Relaxed structures: amorphous Ti68Nb26Si6 oxide

A learned potential made each cell by melting and quenching, and DFT then relaxed it at 0 K.

A cell of the glass, with its volume free (Nb8O68Si2Ti22), relaxed in r2SCAN+rVV10:
100
Lattice="10.5352 0 0 0 10.5352 0 0 0 10.5352" pbc="T T T"
O 6.869 4.034 0.142
O 9.644 4.703 0.113
O 7.28 8.206 0.345
O 4.853 9.965 0.436
O 7.07 0.442 0.842
O 10.233 2.438 0.91
O 1.68 3.927 0.94
Ti 1.554 1.888 0.985
O 3.164 8.07 1.055
Nb 5.075 1.139 1.189
Ti 8.094 2.081 1.453
O 3.453 2.16 1.457
O 6.026 6.149 1.534
Ti 3.377 4.186 1.576
O 0.516 6.067 1.661
O 6.339 2.471 2.003
Nb 10.361 4.283 1.953
O 1.49 0.519 2.086
O 3.484 5.877 2.337
O 9.06 7.514 2.311
Nb 7.237 7.461 2.385
O 8.608 3.791 2.518
O 8.64 1.075 2.805
Ti 2.986 7.805 2.833
O 1.157 8.639 2.871
O 6.651 9.152 2.873
O 4.243 3.766 3.168
O 5.11 0.827 3.257
O 0.954 3.275 3.261
Ti 0.094 7.261 3.35
Ti 5.006 5.635 3.511
O 4.838 7.569 3.583
O 3.46 9.515 3.605
O 6.356 4.349 3.66
Ti 5.579 2.57 3.888
O 10.113 5.232 3.894
O 7.322 6.388 3.94
Nb 1.489 10.48 4.034
O 1.96 6.744 4.204
Nb 5.326 9.512 4.236
O 10.341 0.457 4.572
Ti 8.581 1.099 4.645
O 7.345 2.545 4.646
Nb 8.055 4.501 4.627
Si 0.404 3.935 4.659
O 7.081 0.027 4.855
O 2.427 1.383 4.901
O 9.853 7.875 4.883
O 9.602 3.143 5.164
O 4.262 5.526 5.222
O 1.673 9.313 5.454
O 4.748 2.919 5.567
O 1.498 4.458 5.685
O 4.835 0.333 5.867
Ti 2.394 6.11 5.942
O 5.874 8.694 5.874
O 8.943 5.693 6.119
O 6.888 4.457 6.158
Ti 3.462 1.435 6.399
Ti 9.805 7.372 6.601
O 8.501 0.433 6.689
Ti 6.552 0.046 6.777
Nb 4.796 4.409 6.809
O 3.476 7.868 6.754
O 1.109 7.008 6.867
O 5.883 6.337 7.135
Ti 1.971 9.041 7.297
O 2.562 0.241 7.398
O 3.278 5.282 7.525
O 8.146 7.765 7.459
Ti 5.114 7.892 7.511
O 6.423 1.625 7.646
Ti 7.693 5.577 7.575
O 0.005 9.141 7.572
O 3.576 2.893 7.705
Ti 9.555 0.06 8.083
O 8.429 3.87 8.259
O 5.951 9.5 8.304
O 10.381 1.614 8.486
O 5.844 4.337 8.462
O 9.698 6.318 8.496
O 0.863 4.221 8.898
Ti 6.741 2.753 9.106
O 2.438 8.732 9.085
Ti 2.621 3.669 9.152
O 8.398 9.755 9.248
Ti 9.751 3.142 9.278
O 7.347 6.272 9.371
O 4.653 7.261 9.419
Ti 8.551 7.782 9.35
O 2.184 2.039 9.769
O 2.204 6.302 9.925
O 5.376 1.948 10.034
O 8.269 2.069 9.989
Nb 0.335 6.098 10.049
Si 3.178 7.652 10.019
Ti 6.545 9.711 10.205
Ti 5.91 5.404 10.315
O 4.082 4.431 10.423
O 10.107 7.773 10.383

A cell of the glass, with its volume free (Nb8O66Si2Ti21), relaxed in r2SCAN+rVV10:
97
Lattice="10.5868 0 0 0 10.5868 0 0 0 10.5868" pbc="T T T"
O 1.917 9.82 0.069
Ti 9.025 4.083 0.302
O 5.898 6.316 0.288
Ti 3.688 10.305 0.291
O 8.622 7.599 0.384
O 2.75 6.616 0.644
O 10.039 5.626 0.665
Ti 2.863 3.135 1.012
Ti 7.044 7.827 0.961
O 7.38 3.702 1.054
O 4.61 3.914 1.064
O 1.303 1.969 1.318
Ti 0.606 9.025 1.335
O 9.627 9.915 1.6
Nb 6.007 4.958 1.677
O 6.999 9.486 1.731
O 4.124 10.539 2.017
O 9.713 3.773 2.1
O 1.783 4.744 2.092
O 0.774 7.399 2.143
O 7.94 1.336 2.198
Ti 0.189 5.569 2.343
Si 8.239 10.334 2.336
O 7.126 6.629 2.407
Nb 3.004 6.393 2.586
O 1.454 10.081 2.69
Nb 1.414 1.357 3.007
O 3.016 2.692 3.011
Ti 8.425 2.87 2.999
O 4.614 5.573 2.957
O 3.593 8.127 2.96
O 7.095 4.353 3.424
O 10.27 1.829 3.604
O 9.556 5.861 3.694
Ti 3.897 9.745 3.681
O 8.284 9.986 3.938
O 1.979 6.12 4.143
O 2.962 0.762 4.337
Nb 7.832 5.938 4.334
O 5.533 9.739 4.5
O 5.653 2.263 4.76
Ti 3.9 2.535 4.767
O 8.407 2.774 4.879
O 6.485 7.244 4.857
Nb 7.178 8.974 5.104
O 0.832 3.695 5.183
O 8.883 7.78 5.359
O 2.956 9.163 5.47
Ti 10.207 2.332 5.578
O 3.609 4.123 5.564
Ti 1.757 5.206 5.737
O 0.7 0.851 5.76
O 8.223 5.21 5.992
Ti 2.337 0.26 6.172
Nb 6.929 2.425 6.298
O 0.404 6.323 6.26
O 3.515 6.461 6.411
O 3.544 1.608 6.529
O 6.041 4.151 6.536
Si 9.845 7.408 6.621
O 8.698 1.235 6.678
O 7.268 9.424 6.891
Ti 3.273 8.142 7.028
O 6.03 1.114 7.208
Ti 4.433 4.922 7.289
O 10.578 8.696 7.306
O 10.351 2.956 7.404
O 2.216 4.633 7.584
Ti 7.54 5.121 7.746
O 8.856 6.846 7.842
O 4.861 8.52 7.815
O 2.466 10.039 7.831
O 7.737 3.195 7.982
O 6.035 6.081 7.977
O 4.488 3.393 8.424
Nb 9.211 1.571 8.492
Ti 3.804 1.8 8.535
O 1.995 2.084 8.53
O 2.185 7.684 8.502
Nb 6.408 10.054 8.495
Ti 1.089 3.614 8.613
O 10.474 0.297 8.824
Ti 0.962 9.282 8.767
O 0.426 5.634 9.015
O 3.945 5.903 8.994
O 4.811 0.218 9.258
O 7.729 0.568 9.259
Ti 5.078 7.359 9.398
O 8.283 5.21 9.553
Ti 2.208 6.063 9.62
Ti 9.604 6.688 9.617
O 6.704 8.53 9.578
O 9.913 2.883 9.854
O 0.195 8.171 10.079
O 2.123 4.143 10.203
O 4.379 8.575 10.546
O 3.503 1.708 10.563

A cell of the glass, with its volume free (Nb8O66Si2Ti21), relaxed in r2SCAN+rVV10:
97
Lattice="10.6327 0 0 0 10.6327 0 0 0 10.6327" pbc="T T T"
Nb 6.541 3.059 0.019
O 5.316 1.635 0.09
Ti 0.018 1.694 0.108
O 1.657 2.336 0.139
O 0.369 10.577 0.207
O 3.647 3.896 0.444
O 8.776 6.854 0.51
Ti 4.777 10.597 0.601
Nb 9.457 4.927 0.722
O 1.798 8.187 0.761
O 5.901 4.889 1.093
O 3.999 6.917 1.107
Si 2.758 2.824 1.239
O 9.823 3.028 1.215
Ti 7.703 8.389 1.184
O 7.393 2.647 1.589
O 0.38 5.853 1.595
O 3.425 1.431 1.835
O 6.267 9.725 1.756
O 3.929 9.637 2.1
Ti 2.86 8.02 2.333
O 8.308 4.968 2.361
O 6.467 7.265 2.445
O 2.088 3.641 2.459
O 8.779 8.621 2.581
Ti 8.718 3.095 3.052
Nb 6.514 5.529 3.107
O 2.287 6.553 3.287
O 1.837 9.298 3.274
Nb 2.857 0.212 3.384
O 1.171 1.302 3.448
Ti 5.627 8.998 3.401
Ti 0.605 5.592 3.51
O 10.323 3.965 3.681
O 4.773 5.206 3.837
O 4.287 7.793 3.773
O 9.074 1.58 3.971
Ti 1.943 3.056 4.219
O 7.167 3.477 4.174
O 10.25 6.885 4.151
Ti 9.086 8.336 4.347
O 4.577 10.434 4.315
O 3.449 2.085 4.5
O 10.058 9.787 4.636
O 7.267 6.134 4.697
O 6.95 8.711 4.682
Ti 10.482 0.889 4.843
O 1.972 4.838 4.856
Nb 3.504 6.22 4.964
O 2.293 0.021 5.504
O 0.969 2.425 5.69
Si 6.781 2.989 5.696
O 5.985 1.556 5.823
O 2.626 7.712 5.78
Nb 4.227 0.897 6.048
O 5.115 6.681 6.079
Ti 6.911 7.309 6.149
O 8.784 7.708 6.2
O 5.723 4.01 6.349
O 8.101 2.831 6.627
O 10.126 0.981 6.744
Ti 2.248 9.189 6.736
O 3.342 5.258 6.945
O 0.443 8.934 6.851
O 4.198 9.919 7.061
O 3.201 1.905 7.208
O 0.483 6.127 7.211
Nb 1.199 1.795 7.521
Ti 10.156 7.631 7.546
Ti 5.286 5.249 7.582
O 6.253 8.498 7.579
O 7.042 6.011 7.68
O 7.923 0.007 7.864
Ti 8.645 1.653 7.904
Ti 1.847 5.251 7.998
O 1.41 3.545 8.193
O 1.563 0.106 8.315
O 2.76 8.469 8.454
Ti 4.644 8.594 8.505
O 8.605 7.856 8.686
O 4.644 6.695 8.91
O 10.254 1.954 8.975
Ti 7.408 9.355 8.985
O 5.466 4.32 9.206
O 7.631 2.208 9.382
O 0.406 8.016 9.356
Ti 7.715 6.435 9.508
O 2.382 5.838 9.734
O 5.553 9.738 9.663
O 10.461 5.362 9.8
Ti 1.613 9.568 9.877
O 7.98 4.625 10.149
O 6.558 7.488 10.29
O 3.207 10.259 10.388
Ti 0.965 6.727 10.536
Nb 4.442 5.587 10.61
O 8.164 9.676 10.591

A cell of the glass, with its volume free (Nb8O66Si2Ti21), relaxed in r2SCAN+rVV10:
97
Lattice="10.7848 0 0 0 10.7848 0 0 0 10.7848" pbc="T T T"
Nb 5.086 0.265 0.015
O 6.632 1.247 0.187
Si 0.061 1.257 0.155
O 9.109 9.23 0.222
O 3.049 10.184 0.259
O 9.579 2.277 0.637
Ti 6.419 5.028 0.736
Ti 9.332 4.373 0.794
O 0.401 10.479 0.75
O 3.946 1.664 1.016
O 4.775 4.271 1.045
Ti 2.026 8.719 0.969
Ti 7.813 1.999 1.426
O 8.321 5.79 1.432
Ti 2.369 0.699 1.578
O 0.939 1.898 1.631
O 3.234 7.492 1.614
O 5.466 10.003 1.765
O 5.992 6.532 1.89
O 10.727 4.58 2.037
O 0.304 8.07 1.952
Ti 9.726 9.399 1.954
Ti 3.924 3.177 2.197
O 7.122 3.406 2.325
O 7.751 0.546 2.483
Ti 0.213 6.325 2.64
O 2.118 9.924 2.644
O 8.175 8.694 2.656
O 2.341 3.95 2.809
Ti 7.557 6.836 3.01
Nb 4.458 7.215 3.059
Ti 6.571 9.952 3.137
O 2.999 1.495 3.158
O 9.487 2.541 3.228
Ti 0.507 2.956 3.191
O 10.064 10.575 3.316
O 9.58 6.683 3.643
O 5 2.924 3.658
O 4.049 5.614 3.791
O 6.112 8.081 3.762
O 1.286 6.417 4.024
O 7.335 5.428 4.08
O 5.491 0.291 4.289
Ti 6.666 3.684 4.312
O 3.521 8.284 4.347
Ti 9.382 1.082 4.394
O 0.614 1.579 4.455
Ti 2.234 9.52 4.452
Ti 2.472 4.751 4.644
Ti 3.91 1.498 4.754
O 0.662 4.043 4.798
O 7.527 2.247 5.027
O 8.017 10.525 5.002
Ti 10.538 7.358 5.225
O 0.701 8.877 5.203
O 2.958 0.084 5.372
O 2.837 3.033 5.371
O 5.695 4.258 5.805
O 8.814 7.83 5.765
Nb 6.631 0.457 6.009
Ti 0.882 2.538 6.108
O 2.691 5.727 6.179
O 9.988 1.502 6.376
O 5.05 1.816 6.41
O 5.759 9.677 6.586
O 0.042 6.535 6.773
Si 5.215 3.34 7.044
O 1.932 1.603 7.327
O 0.366 3.839 7.399
Nb 8.615 7.627 7.617
O 7.436 0.81 7.671
O 3.942 3.938 7.849
Ti 3.233 5.606 7.857
O 8.62 5.563 7.9
O 9.237 9.434 8.038
O 3.497 9.742 8.022
Ti 9.139 1.287 8.066
O 6.394 3.322 8.141
O 4.314 7.028 8.145
O 6.895 7.827 8.074
Nb 5.058 8.754 8.117
Nb 10.767 5.377 8.338
O 8.929 2.925 8.579
O 1.054 10.074 8.643
Nb 2.454 0.533 8.712
Ti 7.629 4.31 8.919
O 1.729 5.722 8.902
O 9.986 7.34 9.067
O 4.245 1.066 9.3
O 9.917 0.613 9.646
Nb 10.402 9.209 9.602
O 6.459 5.555 9.839
O 5.546 9.488 9.781
O 1.489 1.547 10.116
O 10.11 4.883 10.105
O 1.205 8.168 10.328
O 7.696 3.706 10.777

A cell of the glass, with its volume free (Nb8O66Si2Ti21), relaxed in r2SCAN+rVV10:
97
Lattice="10.6943 0 0 0 10.6943 0 0 0 10.6943" pbc="T T T"
Ti 1.58 3.825 0.142
Ti 4.135 5.756 0.267
Nb 7.442 5.839 0.434
O 1.535 7.648 0.358
Ti 5.303 8.66 0.39
O 3.272 1.018 0.501
O 0.282 5.143 0.544
Ti 2.243 9.295 0.517
O 9.599 0.621 0.603
Ti 5.077 1.525 0.588
O 9.86 8.586 0.754
O 6.712 7.627 0.88
Ti 7.818 0.322 0.95
O 8.136 4.138 1.046
O 5.783 10.395 1.077
O 5.431 3.248 1.199
O 0.123 2.944 1.474
O 2.737 3.575 1.566
O 3.78 9.089 1.559
O 9.231 6.398 1.672
Ti 0.195 1.111 1.995
O 1.272 10.03 2.037
O 7.271 1.656 2.128
Ti 9.884 4.466 2.095
O 4.133 6.159 2.078
O 7.931 9.735 2.294
O 4.519 1.231 2.556
Nb 6.791 3.413 2.585
O 6.635 5.474 2.586
Nb 8.986 8.248 2.595
Ti 4.779 10.125 2.986
O 1.718 1.596 3.116
Nb 3.184 2.602 3.101
O 5.651 8.414 3.152
O 9.841 1.153 3.32
O 8.67 3.605 3.42
O 0.333 5.072 3.425
Nb 5.403 6.655 3.498
O 1.78 7.492 3.6
O 10.244 9.028 3.67
Ti 1.383 9.23 3.745
O 5.4 3.307 3.915
O 3.217 9.831 3.962
O 8.349 7.263 4.074
O 2.777 4.072 4.246
Nb 1.835 5.743 4.404
O 5.296 10.656 4.719
Ti 9.244 2.344 4.827
O 3.884 6.312 4.772
O 7.803 1.328 5.08
O 3.473 1.747 5.122
O 6.209 6.75 5.306
O 1.449 10.032 5.541
O 7.529 9.325 5.556
Ti 3.395 10.672 5.711
O 0.071 1.803 5.76
Ti 4.723 3.06 5.761
Ti 6.709 0.153 5.867
O 8.812 3.533 6.139
O 6.212 4.358 6.132
O 1.275 5.985 6.085
Nb 8.15 7.514 6.067
O 9.965 7.757 6.34
Ti 4.878 5.85 6.374
O 3.851 4.301 6.693
Ti 0.673 0.518 6.797
O 5.556 1.774 6.76
Si 7.642 4.283 6.937
O 4.328 9.652 6.913
O 8.087 5.826 7.035
O 2.367 0.778 7.459
Ti 0.624 7.182 7.564
O 4.766 6.922 7.743
O 2.221 8.038 7.732
O 7.033 0.183 7.839
O 7.683 8.268 7.816
O 10.139 0.108 8.09
O 7.244 3.414 8.281
Ti 3.881 8.488 8.29
Ti 6.274 1.885 8.564
Si 7.187 9.479 8.703
O 0.437 6.002 8.859
O 10.466 8.335 9.018
O 4.556 1.847 9.316
O 5.723 9.135 9.305
Ti 2.706 1.023 9.451
O 1.586 2.458 9.647
O 3.292 9.736 9.622
Ti 10.112 10.022 9.75
O 8.628 6.343 9.853
O 8.127 9.838 9.971
O 2.817 4.935 10.085
O 4.126 7.425 10.246
O 1.126 10.57 10.206
O 6.813 1.407 10.281
O 5.837 5.32 10.341
Nb 10.471 6.934 10.528

A cell of the glass, with its volume free (Nb8O66Si2Ti21), relaxed in r2SCAN+rVV10:
97
Lattice="10.7541 0 0 0 10.7541 0 0 0 10.7541" pbc="T T T"
O 9.211 0.14 0.134
Nb 5.778 5.365 0.285
Nb 5.212 8.521 0.255
O 0.717 9.352 0.292
O 6.533 7.077 0.541
O 0.841 6.617 0.618
Ti 0.284 0.319 0.708
O 2.277 3.984 0.806
O 4.316 10.171 0.771
O 6.432 1.202 0.937
O 6.733 4.058 1.111
Ti 9.955 3.558 1.45
O 4.342 5.548 1.378
Ti 8.19 0.515 1.512
O 8.554 2.442 1.509
O 2.085 0.442 1.648
Ti 2.771 2.426 1.575
O 0.565 2.329 1.695
O 7.404 9.522 1.889
O 4.207 8.041 1.964
O 4.596 2.707 2.219
Ti 3.015 9.681 2.23
Ti 6.358 2.615 2.292
O 9.59 7.836 2.267
Ti 0.472 7.113 2.443
O 10.084 0.34 2.498
O 10.329 5.154 2.464
O 1.642 8.546 2.692
O 2.105 5.901 3.033
Nb 3.784 6.424 3.104
Nb 7.857 8.271 3.171
O 7.421 6.383 3.289
O 7.357 1.136 3.376
Ti 0.335 1.564 3.484
O 2.318 2.3 3.451
O 3.765 10.425 3.685
O 9.86 3.017 3.752
O 7.135 3.592 3.891
O 4.862 5.153 4.128
O 6.215 8.593 4.216
Ti 10.415 4.878 4.316
O 0.068 6.813 4.438
Ti 8.243 2.089 4.6
O 3.811 7.61 4.627
O 8.867 8.882 4.644
Ti 3.315 1.119 4.656
Ti 7.171 5.316 4.739
O 1.357 0.631 4.826
O 4.84 2.144 4.791
O 9.77 0.979 5.111
O 1.078 4.219 5.121
Ti 4.754 3.801 5.443
O 8.897 5.088 5.436
Ti 10.211 8.157 5.582
Nb 5.223 8.116 5.768
O 6.678 6.768 5.885
Si 0.262 0.43 6.037
O 7.547 2.026 6.241
O 0.249 9.602 6.326
O 3.315 0.635 6.432
O 6.198 4.417 6.374
O 3.345 3.722 6.505
O 5.521 9.854 6.576
Ti 1.683 4.373 6.883
O 1.807 6.14 6.952
O 9.472 7.295 6.952
O 3.41 8.762 7.013
O 4.526 6.583 7.134
O 0.52 1.369 7.301
O 10.47 3.986 7.29
Si 4.054 10.238 7.261
Nb 9.514 5.528 7.692
Ti 6.163 5.869 7.715
O 8.131 10.364 7.838
Ti 7.714 1.396 7.936
Ti 2.913 7.169 8.097
O 7.889 5.136 8.347
O 6.769 7.604 8.273
O 1.409 8.25 8.628
O 1.618 3.684 8.742
O 9.042 2.21 8.776
Ti 0.114 2.413 8.783
O 4.149 10.658 8.807
O 6.205 1.708 8.926
Ti 7.707 8.985 8.909
O 10.634 6.001 9.118
O 5.404 5.091 9.24
O 2.653 5.977 9.466
O 4.213 7.899 9.701
O 9.203 8.295 9.695
O 0.761 1.279 10.013
Nb 0.255 7.873 9.982
O 6.438 9.736 10.067
Nb 5.088 0.845 10.19
Ti 1.428 4.879 10.225
O 10.453 3.856 10.503
O 3.768 1.956 10.707
